Relaxed surfaces of Cd2In2Te5 (C2)

Miller indices refer to the conventional cell with roughly a = 14.1 Å, b = 6.3 Å, c = 14.1 Å, beta = 90.2°. A slab's termination, or an adsorbate's site, needn't be the most stable one. Unless it was free, the lattice is the bulk crystal's, which may come from another functional.

A (201) slab with O added as an adsorbate (16 Cd, 16 In, 1 O and 40 Te atoms), relaxed in r2SCAN+rVV10 with the first 49 atoms held:
73
Lattice="6.2937 0 0 0 31.4579 0 0 0 27.1327" pbc="T T F"
Te 4.706 23.697 7.228
Te 4.483 4.39 7.349
Te 4.649 11.006 7.338
Cd 0.045 18.814 7.324
Te 1.496 1.458 7.372
Cd 6.28 6.342 7.365
Te 1.862 8.224 7.354
Te 1.689 14.258 7.368
Te 1.926 20.684 7.392
Cd 3.106 28.352 7.387
Te 4.443 16.944 7.464
Te 1.23 26.468 7.502
Te 5.007 30.209 7.502
In 0.078 9.719 9.033
In 3.175 12.608 9.049
Cd 6.134 22.083 8.961
In 6.282 3.025 9.119
Cd 3.09 6.282 9.083
In 3.265 25.024 9.096
In 3.071 0.181 9.215
In 0.058 15.502 9.168
In 3.136 18.828 9.195
In 6.276 28.349 9.285
Te 4.872 7.876 10.665
Te 1.689 4.537 10.762
Te 1.346 17.442 10.847
Te 4.951 20.229 10.78
Te 1.533 23.571 10.77
Te 1.454 11.271 10.892
Te 4.862 13.941 10.931
Te 4.461 26.915 10.869
Te 1.777 29.738 10.906
Te 4.573 1.739 10.963
Cd 3.224 9.567 12.244
Cd 3.145 15.739 12.241
Cd 3.186 21.808 12.256
Cd 0.078 6.162 12.388
Cd 0.039 25.379 12.376
Cd 6.292 31.448 12.391
Te 1.715 1.788 13.701
Te 4.6 4.458 13.741
Te 1.426 13.99 13.67
Te 4.924 17.449 13.726
Te 1.314 20.272 13.764
Te 4.493 29.745 13.786
Te 4.836 11.192 13.871
Te 4.68 23.615 13.863
Te 1.804 26.958 13.852
Te 1.725 7.853 13.967
O 3.487 11.146 15.336
In 6.138 15.535 15.39
In 3.104 18.824 15.353
In 6.285 28.365 15.438
In 3.21 0.236 15.463
Cd 0.019 9.463 15.53
In 0.11 22.16 15.538
In 0.038 3.135 15.587
In 3.243 6.027 15.617
Cd 2.99 25.111 15.674
In 2.637 12.953 15.986
Cd 3.044 9.664 17.001
Te 1.793 16.974 17.113
Te 4.336 20.731 17.121
Te 4.864 7.699 17.234
Cd 6.185 18.826 17.238
Te 5.074 26.509 17.241
Te 1.296 30.249 17.168
Te 4.842 1.473 17.26
Te 1.487 4.752 17.286
Te 4.583 14.398 17.346
Cd 3.194 28.382 17.313
Te 1.546 23.497 17.398
Te 0.967 11.341 17.581

A (201) slab with O added as an adsorbate (16 Cd, 16 In, 1 O and 40 Te atoms), relaxed in r2SCAN+rVV10 with the first 49 atoms held:
73
Lattice="6.2937 0 0 0 31.4579 0 0 0 27.1327" pbc="T T F"
Te 4.706 23.697 7.228
Te 4.483 4.39 7.349
Te 4.649 11.006 7.338
Cd 0.045 18.814 7.324
Te 1.496 1.458 7.372
Cd 6.28 6.342 7.365
Te 1.862 8.224 7.354
Te 1.689 14.258 7.368
Te 1.926 20.684 7.392
Cd 3.106 28.352 7.387
Te 4.443 16.944 7.464
Te 1.23 26.468 7.502
Te 5.007 30.209 7.502
In 0.078 9.719 9.033
In 3.175 12.608 9.049
Cd 6.134 22.083 8.961
In 6.282 3.025 9.119
Cd 3.09 6.282 9.083
In 3.265 25.024 9.096
In 3.071 0.181 9.215
In 0.058 15.502 9.168
In 3.136 18.828 9.195
In 6.276 28.349 9.285
Te 4.872 7.876 10.665
Te 1.689 4.537 10.762
Te 1.346 17.442 10.847
Te 4.951 20.229 10.78
Te 1.533 23.571 10.77
Te 1.454 11.271 10.892
Te 4.862 13.941 10.931
Te 4.461 26.915 10.869
Te 1.777 29.738 10.906
Te 4.573 1.739 10.963
Cd 3.224 9.567 12.244
Cd 3.145 15.739 12.241
Cd 3.186 21.808 12.256
Cd 0.078 6.162 12.388
Cd 0.039 25.379 12.376
Cd 6.292 31.448 12.391
Te 1.715 1.788 13.701
Te 4.6 4.458 13.741
Te 1.426 13.99 13.67
Te 4.924 17.449 13.726
Te 1.314 20.272 13.764
Te 4.493 29.745 13.786
Te 4.836 11.192 13.871
Te 4.68 23.615 13.863
Te 1.804 26.958 13.852
Te 1.725 7.853 13.967
In 3.238 19.03 15.328
In 6.134 15.495 15.376
In 0 28.367 15.437
In 3.209 0.226 15.463
Cd 6.22 9.427 15.544
In 3.104 12.675 15.51
In 0.028 3.114 15.583
In 3.217 5.998 15.599
In 0.178 22.185 15.555
Cd 3.029 25.137 15.668
O 2.885 17.823 16.999
Te 4.5 20.786 17.158
Te 1.306 30.251 17.167
Te 4.827 1.481 17.266
Te 1.486 4.732 17.295
Te 4.994 7.501 17.281
Cd 3.109 9.373 17.262
Te 1.31 11.326 17.285
Te 4.542 14.298 17.277
Te 5.099 26.524 17.251
Cd 3.202 28.38 17.31
Te 1.588 23.567 17.403
Te 1.488 16.574 17.527
Cd 5.748 18.409 17.45

A (201) slab with O added as an adsorbate (16 Cd, 16 In, 1 O and 40 Te atoms), relaxed in r2SCAN+rVV10 with the first 49 atoms held:
73
Lattice="6.2937 0 0 0 31.4579 0 0 0 27.1327" pbc="T T F"
Te 4.706 23.697 7.228
Te 4.483 4.39 7.349
Te 4.649 11.006 7.338
Cd 0.045 18.814 7.324
Te 1.496 1.458 7.372
Cd 6.28 6.342 7.365
Te 1.862 8.224 7.354
Te 1.689 14.258 7.368
Te 1.926 20.684 7.392
Cd 3.106 28.352 7.387
Te 4.443 16.944 7.464
Te 1.23 26.468 7.502
Te 5.007 30.209 7.502
In 0.078 9.719 9.033
In 3.175 12.608 9.049
Cd 6.134 22.083 8.961
In 6.282 3.025 9.119
Cd 3.09 6.282 9.083
In 3.265 25.024 9.096
In 3.071 0.181 9.215
In 0.058 15.502 9.168
In 3.136 18.828 9.195
In 6.276 28.349 9.285
Te 4.872 7.876 10.665
Te 1.689 4.537 10.762
Te 1.346 17.442 10.847
Te 4.951 20.229 10.78
Te 1.533 23.571 10.77
Te 1.454 11.271 10.892
Te 4.862 13.941 10.931
Te 4.461 26.915 10.869
Te 1.777 29.738 10.906
Te 4.573 1.739 10.963
Cd 3.224 9.567 12.244
Cd 3.145 15.739 12.241
Cd 3.186 21.808 12.256
Cd 0.078 6.162 12.388
Cd 0.039 25.379 12.376
Cd 6.292 31.448 12.391
Te 1.715 1.788 13.701
Te 4.6 4.458 13.741
Te 1.426 13.99 13.67
Te 4.924 17.449 13.726
Te 1.314 20.272 13.764
Te 4.493 29.745 13.786
Te 4.836 11.192 13.871
Te 4.68 23.615 13.863
Te 1.804 26.958 13.852
Te 1.725 7.853 13.967
In 0.036 15.633 15.417
In 3.325 19.128 15.45
In 6.261 28.34 15.432
In 3.2 0.23 15.464
In 3.183 12.77 15.505
In 0.03 3.135 15.583
In 3.235 6.03 15.601
Cd 6.274 9.488 15.556
In 5.976 21.839 15.576
Cd 2.906 25.028 15.591
O 5.154 19.995 16.269
Cd 0.298 18.742 16.947
Te 2.164 16.937 17.122
Cd 3.197 9.436 17.233
Te 4.771 14.273 17.247
Te 5.011 26.427 17.193
Te 1.282 30.214 17.176
Te 4.87 1.43 17.258
Te 1.537 4.697 17.297
Te 5.034 7.516 17.266
Te 1.389 11.374 17.277
Te 1.288 23.417 17.311
Cd 3.167 28.334 17.297
Te 3.309 21.533 17.467

A (201) slab with O added as an adsorbate (16 Cd, 16 In, 1 O and 40 Te atoms), relaxed in r2SCAN+rVV10 with the first 49 atoms held:
73
Lattice="6.2937 0 0 0 31.4579 0 0 0 27.1327" pbc="T T F"
Te 4.706 23.697 7.228
Te 4.483 4.39 7.349
Te 4.649 11.006 7.338
Cd 0.045 18.814 7.324
Te 1.496 1.458 7.372
Cd 6.28 6.342 7.365
Te 1.862 8.224 7.354
Te 1.689 14.258 7.368
Te 1.926 20.684 7.392
Cd 3.106 28.352 7.387
Te 4.443 16.944 7.464
Te 1.23 26.468 7.502
Te 5.007 30.209 7.502
In 0.078 9.719 9.033
In 3.175 12.608 9.049
Cd 6.134 22.083 8.961
In 6.282 3.025 9.119
Cd 3.09 6.282 9.083
In 3.265 25.024 9.096
In 3.071 0.181 9.215
In 0.058 15.502 9.168
In 3.136 18.828 9.195
In 6.276 28.349 9.285
Te 4.872 7.876 10.665
Te 1.689 4.537 10.762
Te 1.346 17.442 10.847
Te 4.951 20.229 10.78
Te 1.533 23.571 10.77
Te 1.454 11.271 10.892
Te 4.862 13.941 10.931
Te 4.461 26.915 10.869
Te 1.777 29.738 10.906
Te 4.573 1.739 10.963
Cd 3.224 9.567 12.244
Cd 3.145 15.739 12.241
Cd 3.186 21.808 12.256
Cd 0.078 6.162 12.388
Cd 0.039 25.379 12.376
Cd 6.292 31.448 12.391
Te 1.715 1.788 13.701
Te 4.6 4.458 13.741
Te 1.426 13.99 13.67
Te 4.924 17.449 13.726
Te 1.314 20.272 13.764
Te 4.493 29.745 13.786
Te 4.836 11.192 13.871
Te 4.68 23.615 13.863
Te 1.804 26.958 13.852
Te 1.725 7.853 13.967
In 3.02 0.076 15.36
In 6.231 15.571 15.422
In 3.149 18.872 15.35
In 3.143 12.728 15.511
In 0.153 22.207 15.522
In 0.044 28.331 15.492
In 6.265 2.951 15.61
In 3.19 5.99 15.584
Cd 6.235 9.452 15.55
Cd 3.024 25.241 15.768
Te 1.871 16.994 17.123
Te 4.398 20.746 17.126
Cd 3.18 9.39 17.245
Cd 6.283 18.875 17.244
Te 1.292 30.261 17.166
Te 1.655 4.443 17.282
Te 5.006 7.461 17.256
Te 1.362 11.315 17.285
Te 4.683 14.243 17.262
Te 4.408 1.405 17.408
Te 1.612 23.487 17.394
Te 4.942 26.76 17.354
Cd 3.811 29.233 17.648
O 4.94 31.082 17.941

A (201) slab with S added as an adsorbate (16 Cd, 16 In, 1 S and 40 Te atoms), relaxed in r2SCAN+rVV10 with the first 49 atoms held:
73
Lattice="6.2937 0 0 0 31.4579 0 0 0 27.1327" pbc="T T F"
Te 4.706 23.697 7.228
Te 4.483 4.39 7.349
Te 4.649 11.006 7.338
Cd 0.045 18.814 7.324
Te 1.496 1.458 7.372
Cd 6.28 6.342 7.365
Te 1.862 8.224 7.354
Te 1.689 14.258 7.368
Te 1.926 20.684 7.392
Cd 3.106 28.352 7.387
Te 4.443 16.944 7.464
Te 1.23 26.468 7.502
Te 5.007 30.209 7.502
In 0.078 9.719 9.033
In 3.175 12.608 9.049
Cd 6.134 22.083 8.961
In 6.282 3.025 9.119
Cd 3.09 6.282 9.083
In 3.265 25.024 9.096
In 3.071 0.181 9.215
In 0.058 15.502 9.168
In 3.136 18.828 9.195
In 6.276 28.349 9.285
Te 4.872 7.876 10.665
Te 1.689 4.537 10.762
Te 1.346 17.442 10.847
Te 4.951 20.229 10.78
Te 1.533 23.571 10.77
Te 1.454 11.271 10.892
Te 4.862 13.941 10.931
Te 4.461 26.915 10.869
Te 1.777 29.738 10.906
Te 4.573 1.739 10.963
Cd 3.224 9.567 12.244
Cd 3.145 15.739 12.241
Cd 3.186 21.808 12.256
Cd 0.078 6.162 12.388
Cd 0.039 25.379 12.376
Cd 6.292 31.448 12.391
Te 1.715 1.788 13.701
Te 4.6 4.458 13.741
Te 1.426 13.99 13.67
Te 4.924 17.449 13.726
Te 1.314 20.272 13.764
Te 4.493 29.745 13.786
Te 4.836 11.192 13.871
Te 4.68 23.615 13.863
Te 1.804 26.958 13.852
Te 1.725 7.853 13.967
In 3.049 0.062 15.372
In 6.234 15.572 15.422
In 3.147 18.87 15.35
In 3.146 12.732 15.512
In 0.147 22.2 15.524
In 0.016 28.302 15.484
In 0.015 3.028 15.599
In 3.218 6.026 15.584
Cd 6.248 9.467 15.555
Cd 3.005 25.225 15.763
Te 1.871 16.996 17.125
Te 4.393 20.744 17.128
Te 1.29 30.234 17.112
Cd 6.281 18.875 17.247
Te 1.546 4.63 17.284
Te 5.01 7.493 17.27
Cd 3.172 9.414 17.263
Te 1.353 11.34 17.289
Te 4.681 14.253 17.263
Te 4.269 1.697 17.357
Te 1.601 23.478 17.4
Te 4.9 26.756 17.352
Cd 3.787 29.225 17.815
S 4.849 31.315 18.776

A (201) slab with S added as an adsorbate (16 Cd, 16 In, 1 S and 40 Te atoms), relaxed in r2SCAN+rVV10 with the first 49 atoms held:
73
Lattice="6.2937 0 0 0 31.4579 0 0 0 27.1327" pbc="T T F"
Te 4.706 23.697 7.228
Te 4.483 4.39 7.349
Te 4.649 11.006 7.338
Cd 0.045 18.814 7.324
Te 1.496 1.458 7.372
Cd 6.28 6.342 7.365
Te 1.862 8.224 7.354
Te 1.689 14.258 7.368
Te 1.926 20.684 7.392
Cd 3.106 28.352 7.387
Te 4.443 16.944 7.464
Te 1.23 26.468 7.502
Te 5.007 30.209 7.502
In 0.078 9.719 9.033
In 3.175 12.608 9.049
Cd 6.134 22.083 8.961
In 6.282 3.025 9.119
Cd 3.09 6.282 9.083
In 3.265 25.024 9.096
In 3.071 0.181 9.215
In 0.058 15.502 9.168
In 3.136 18.828 9.195
In 6.276 28.349 9.285
Te 4.872 7.876 10.665
Te 1.689 4.537 10.762
Te 1.346 17.442 10.847
Te 4.951 20.229 10.78
Te 1.533 23.571 10.77
Te 1.454 11.271 10.892
Te 4.862 13.941 10.931
Te 4.461 26.915 10.869
Te 1.777 29.738 10.906
Te 4.573 1.739 10.963
Cd 3.224 9.567 12.244
Cd 3.145 15.739 12.241
Cd 3.186 21.808 12.256
Cd 0.078 6.162 12.388
Cd 0.039 25.379 12.376
Cd 6.292 31.448 12.391
Te 1.715 1.788 13.701
Te 4.6 4.458 13.741
Te 1.426 13.99 13.67
Te 4.924 17.449 13.726
Te 1.314 20.272 13.764
Te 4.493 29.745 13.786
Te 4.836 11.192 13.871
Te 4.68 23.615 13.863
Te 1.804 26.958 13.852
Te 1.725 7.853 13.967
In 3.209 19.029 15.34
In 0.285 15.826 15.364
In 6.281 28.348 15.438
In 3.194 0.209 15.467
Cd 6.139 9.339 15.52
In 3.027 12.569 15.503
In 0.013 3.091 15.582
In 3.192 5.971 15.601
In 0.159 22.14 15.581
Cd 3.001 25.107 15.665
Te 2.122 17.174 17.111
Te 4.594 20.594 17.225
Te 5.084 26.504 17.245
Te 1.296 30.234 17.169
Te 4.805 1.476 17.269
Te 1.444 4.733 17.295
Te 4.931 7.483 17.31
Cd 3.02 9.335 17.332
Te 1.176 11.243 17.285
Cd 3.187 28.356 17.312
Te 1.591 23.526 17.411
Cd 5.872 18.19 17.5
S 5.572 15.449 17.625
Te 3.816 13.765 17.877

A (201) slab with S added as an adsorbate (16 Cd, 16 In, 1 S and 40 Te atoms), relaxed in r2SCAN+rVV10 with the first 49 atoms held:
73
Lattice="6.2937 0 0 0 31.4579 0 0 0 27.1327" pbc="T T F"
Te 4.706 23.697 7.228
Te 4.483 4.39 7.349
Te 4.649 11.006 7.338
Cd 0.045 18.814 7.324
Te 1.496 1.458 7.372
Cd 6.28 6.342 7.365
Te 1.862 8.224 7.354
Te 1.689 14.258 7.368
Te 1.926 20.684 7.392
Cd 3.106 28.352 7.387
Te 4.443 16.944 7.464
Te 1.23 26.468 7.502
Te 5.007 30.209 7.502
In 0.078 9.719 9.033
In 3.175 12.608 9.049
Cd 6.134 22.083 8.961
In 6.282 3.025 9.119
Cd 3.09 6.282 9.083
In 3.265 25.024 9.096
In 3.071 0.181 9.215
In 0.058 15.502 9.168
In 3.136 18.828 9.195
In 6.276 28.349 9.285
Te 4.872 7.876 10.665
Te 1.689 4.537 10.762
Te 1.346 17.442 10.847
Te 4.951 20.229 10.78
Te 1.533 23.571 10.77
Te 1.454 11.271 10.892
Te 4.862 13.941 10.931
Te 4.461 26.915 10.869
Te 1.777 29.738 10.906
Te 4.573 1.739 10.963
Cd 3.224 9.567 12.244
Cd 3.145 15.739 12.241
Cd 3.186 21.808 12.256
Cd 0.078 6.162 12.388
Cd 0.039 25.379 12.376
Cd 6.292 31.448 12.391
Te 1.715 1.788 13.701
Te 4.6 4.458 13.741
Te 1.426 13.99 13.67
Te 4.924 17.449 13.726
Te 1.314 20.272 13.764
Te 4.493 29.745 13.786
Te 4.836 11.192 13.871
Te 4.68 23.615 13.863
Te 1.804 26.958 13.852
Te 1.725 7.853 13.967
In 3.165 18.881 15.347
In 0.04 15.642 15.412
In 6.271 28.346 15.437
In 3.172 0.199 15.466
Cd 5.966 9.228 15.483
In 3.27 12.847 15.493
In 0.132 22.175 15.534
In 6.266 3.059 15.58
In 3.104 5.911 15.585
Cd 2.991 25.108 15.672
Te 4.41 20.739 17.141
Te 1.938 17.03 17.155
Te 5.067 26.499 17.246
Te 1.274 30.225 17.176
Te 4.787 1.431 17.276
Te 1.369 4.695 17.299
Te 4.758 7.401 17.323
Te 4.778 14.419 17.274
Cd 6.283 18.846 17.267
Cd 3.183 28.368 17.317
Te 1.571 23.493 17.406
Cd 2.755 9.141 17.556
S 0.527 10.152 17.767
Te 2.194 11.995 17.94

A (201) slab with S added as an adsorbate (16 Cd, 16 In, 1 S and 40 Te atoms), relaxed in r2SCAN+rVV10 with the first 49 atoms held:
73
Lattice="6.2937 0 0 0 31.4579 0 0 0 27.1327" pbc="T T F"
Te 4.706 23.697 7.228
Te 4.483 4.39 7.349
Te 4.649 11.006 7.338
Cd 0.045 18.814 7.324
Te 1.496 1.458 7.372
Cd 6.28 6.342 7.365
Te 1.862 8.224 7.354
Te 1.689 14.258 7.368
Te 1.926 20.684 7.392
Cd 3.106 28.352 7.387
Te 4.443 16.944 7.464
Te 1.23 26.468 7.502
Te 5.007 30.209 7.502
In 0.078 9.719 9.033
In 3.175 12.608 9.049
Cd 6.134 22.083 8.961
In 6.282 3.025 9.119
Cd 3.09 6.282 9.083
In 3.265 25.024 9.096
In 3.071 0.181 9.215
In 0.058 15.502 9.168
In 3.136 18.828 9.195
In 6.276 28.349 9.285
Te 4.872 7.876 10.665
Te 1.689 4.537 10.762
Te 1.346 17.442 10.847
Te 4.951 20.229 10.78
Te 1.533 23.571 10.77
Te 1.454 11.271 10.892
Te 4.862 13.941 10.931
Te 4.461 26.915 10.869
Te 1.777 29.738 10.906
Te 4.573 1.739 10.963
Cd 3.224 9.567 12.244
Cd 3.145 15.739 12.241
Cd 3.186 21.808 12.256
Cd 0.078 6.162 12.388
Cd 0.039 25.379 12.376
Cd 6.292 31.448 12.391
Te 1.715 1.788 13.701
Te 4.6 4.458 13.741
Te 1.426 13.99 13.67
Te 4.924 17.449 13.726
Te 1.314 20.272 13.764
Te 4.493 29.745 13.786
Te 4.836 11.192 13.871
Te 4.68 23.615 13.863
Te 1.804 26.958 13.852
Te 1.725 7.853 13.967
In 2.975 18.615 15.317
In 6.068 15.454 15.391
In 0.038 28.416 15.436
In 3.229 0.246 15.459
Cd 6.2 9.412 15.541
In 3.073 12.634 15.512
In 0.358 22.356 15.48
In 0.034 3.127 15.582
In 3.216 6.002 15.597
Cd 3.16 25.26 15.667
Te 1.593 16.882 17.134
Te 1.345 30.273 17.18
Te 4.856 1.474 17.267
Te 1.5 4.722 17.3
Te 4.989 7.488 17.287
Cd 3.094 9.352 17.282
Te 1.281 11.289 17.291
Te 4.512 14.224 17.264
Te 5.183 26.585 17.286
Cd 3.254 28.413 17.341
Te 1.83 23.608 17.387
Cd 6.279 19.003 17.458
S 5.539 21.388 17.613
Te 3.572 19.844 17.78

A (201) slab (16 Cd, 16 In and 40 Te atoms), relaxed in r2SCAN+rVV10 with the first 49 atoms held:
72
Lattice="6.2937 0 0 0 31.4579 0 0 0 27.1327" pbc="T T F"
Te 4.706 23.697 7.228
Te 4.483 4.39 7.349
Te 4.649 11.006 7.338
Cd 0.045 18.814 7.324
Te 1.496 1.458 7.372
Cd 6.28 6.342 7.365
Te 1.862 8.224 7.354
Te 1.689 14.258 7.368
Te 1.926 20.684 7.392
Cd 3.106 28.352 7.387
Te 4.443 16.944 7.464
Te 1.23 26.468 7.502
Te 5.007 30.209 7.502
In 0.078 9.719 9.033
In 3.175 12.608 9.049
Cd 6.134 22.083 8.961
In 6.282 3.025 9.119
Cd 3.09 6.282 9.083
In 3.265 25.024 9.096
In 3.071 0.181 9.215
In 0.058 15.502 9.168
In 3.136 18.828 9.195
In 6.276 28.349 9.285
Te 4.872 7.876 10.665
Te 1.689 4.537 10.762
Te 1.346 17.442 10.847
Te 4.951 20.229 10.78
Te 1.533 23.571 10.77
Te 1.454 11.271 10.892
Te 4.862 13.941 10.931
Te 4.461 26.915 10.869
Te 1.777 29.738 10.906
Te 4.573 1.739 10.963
Cd 3.224 9.567 12.244
Cd 3.145 15.739 12.241
Cd 3.186 21.808 12.256
Cd 0.078 6.162 12.388
Cd 0.039 25.379 12.376
Cd 6.292 31.448 12.391
Te 1.715 1.788 13.701
Te 4.6 4.458 13.741
Te 1.426 13.99 13.67
Te 4.924 17.449 13.726
Te 1.314 20.272 13.764
Te 4.493 29.745 13.786
Te 4.836 11.192 13.871
Te 4.68 23.615 13.863
Te 1.804 26.958 13.852
Te 1.725 7.853 13.967
In 3.128 18.836 15.348
In 6.217 15.547 15.418
In 6.28 28.356 15.437
In 3.205 0.227 15.465
Cd 6.235 9.445 15.549
In 3.135 12.704 15.513
In 0.117 22.161 15.537
In 0.028 3.12 15.584
In 3.223 6.007 15.6
Cd 2.982 25.099 15.668
Te 1.859 16.976 17.131
Te 4.376 20.717 17.13
Cd 6.252 18.835 17.245
Te 5.066 26.499 17.235
Te 1.293 30.24 17.165
Te 4.833 1.472 17.265
Te 1.501 4.721 17.296
Te 5.009 7.502 17.277
Cd 3.136 9.386 17.26
Te 1.337 11.337 17.282
Te 4.642 14.27 17.261
Cd 3.18 28.361 17.294
Te 1.557 23.488 17.403
